Relaxed surfaces of TaCu3S4 (P-43m)

Miller indices refer to the conventional cell with roughly a = 5.5 Å. A slab's termination, or an adsorbate's site, needn't be the most stable one. Unless it was free, the lattice is the bulk crystal's, which may come from another functional.

A (100) slab (18 Cu, 24 S and 6 Ta atoms), relaxed in r2SCAN+rVV10:
48
Lattice="7.7043 0 0 0 7.7043 0 0 0 31.2432" pbc="T T F"
Cu 0 0 7.717
S 0 1.89 8.875
S 3.852 1.901 8.857
S 0 5.814 8.875
S 3.852 5.804 8.857
Ta 3.852 3.852 10.054
Cu 1.981 1.873 10.206
Cu 5.723 1.873 10.206
Cu 1.981 5.832 10.206
Cu 5.723 5.832 10.206
Ta 0 0 10.265
S 1.988 3.852 11.446
S 5.717 3.852 11.446
S 1.89 0 11.578
S 5.815 0 11.578
Cu 3.852 3.852 12.829
Cu 0 0 12.956
S 0 1.879 14.325
S 3.852 1.961 14.253
S 3.852 5.744 14.253
S 0 5.825 14.325
Cu 1.947 1.906 15.622
Cu 5.758 1.906 15.622
Ta 3.852 3.852 15.573
Cu 1.947 5.799 15.622
Cu 5.758 5.799 15.622
Ta 0 0 15.67
S 1.973 3.852 16.918
S 5.731 3.852 16.918
S 1.891 0 16.99
S 5.813 0 16.99
Cu 3.852 3.852 18.287
Cu 0 0 18.414
S 3.852 1.963 19.665
S 3.852 5.742 19.665
S 0 1.864 19.797
S 0 5.84 19.797
Cu 1.979 1.871 21.037
Cu 5.725 1.871 21.037
Ta 3.852 3.852 20.978
Cu 1.979 5.833 21.037
Cu 5.725 5.833 21.037
Ta 0 0 21.19
S 1.952 0 22.386
S 5.753 0 22.386
S 1.962 3.852 22.368
S 5.742 3.852 22.368
Cu 3.852 3.852 23.526

A (110) slab (9 Cu, 12 S and 3 Ta atoms), relaxed in r2SCAN+rVV10:
24
Lattice="5.4477 0 0 0 7.7043 0 0 0 26.4564" pbc="T T F"
S 1.392 4.093 7.478
Cu 0.162 5.885 7.844
S 4.071 1.978 9.348
Ta 5.44 3.802 9.322
Cu 2.716 3.876 9.389
S 4.109 5.752 9.464
S 1.3 3.77 11.235
Cu 5.364 1.88 11.27
Cu 0.025 5.692 11.33
S 1.31 7.663 11.346
S 4.083 1.836 13.228
S 4.108 5.768 13.228
Cu 2.703 7.654 13.228
Ta 5.426 7.666 13.228
Cu 0.025 5.692 15.126
S 1.31 7.663 15.111
Cu 5.364 1.88 15.187
S 1.3 3.77 15.222
S 4.109 5.752 16.993
S 4.071 1.978 17.109
Ta 5.44 3.802 17.134
Cu 2.716 3.876 17.068
Cu 0.162 5.885 18.613
S 1.392 4.093 18.978

A (100) slab (24 Cu, 32 S and 8 Ta atoms), relaxed in r2SCAN+rVV10 with the first 22 atoms held:
64
Lattice="7.7043 0 0 0 7.7043 0 0 0 36.691" pbc="T T F"
Ta 0 0 15.622
Cu 1.926 1.926 15.622
Cu 5.778 1.926 15.622
Ta 3.852 3.852 15.622
Cu 1.926 5.778 15.622
Cu 5.778 5.778 15.622
S 1.885 0 16.955
S 5.819 0 16.955
S 1.967 3.852 16.955
S 5.737 3.852 16.955
Cu 0 0 18.345
Cu 3.852 3.852 18.345
S 0 1.885 19.736
S 3.852 1.967 19.736
S 3.852 5.737 19.736
S 0 5.819 19.736
Ta 0 0 21.069
Cu 1.926 1.926 21.069
Cu 5.778 1.926 21.069
Ta 3.852 3.852 21.069
Cu 1.926 5.778 21.069
Cu 5.778 5.778 21.069
Cu 0 0 7.705
S 0 1.892 8.865
S 3.852 1.906 8.862
S 0 5.812 8.865
S 3.852 5.798 8.862
Ta 3.852 3.852 10.067
Ta 0 0 10.25
Cu 1.975 1.878 10.203
Cu 5.73 1.878 10.203
Cu 1.975 5.826 10.203
Cu 5.73 5.826 10.203
S 1.987 3.852 11.458
S 5.717 3.852 11.458
S 1.889 0 11.565
S 5.815 0 11.565
Cu 0 0 12.931
Cu 3.852 3.852 12.854
S 0 1.892 14.297
S 3.852 1.974 14.281
S 3.852 5.73 14.281
S 0 5.812 14.297
S 1.878 0 22.41
S 5.826 0 22.41
S 1.96 3.852 22.394
S 5.745 3.852 22.394
Cu 0 0 23.837
Cu 3.852 3.852 23.76
S 3.852 1.963 25.126
S 3.852 5.741 25.126
S 0 1.865 25.233
S 0 5.839 25.233
Ta 3.852 3.852 26.441
Cu 1.974 1.878 26.488
Cu 5.73 1.878 26.488
Cu 1.974 5.827 26.488
Cu 5.73 5.827 26.488
Ta 0 0 26.624
S 1.946 0 27.828
S 5.759 0 27.828
S 1.96 3.852 27.826
S 5.745 3.852 27.826
Cu 3.852 3.852 28.985
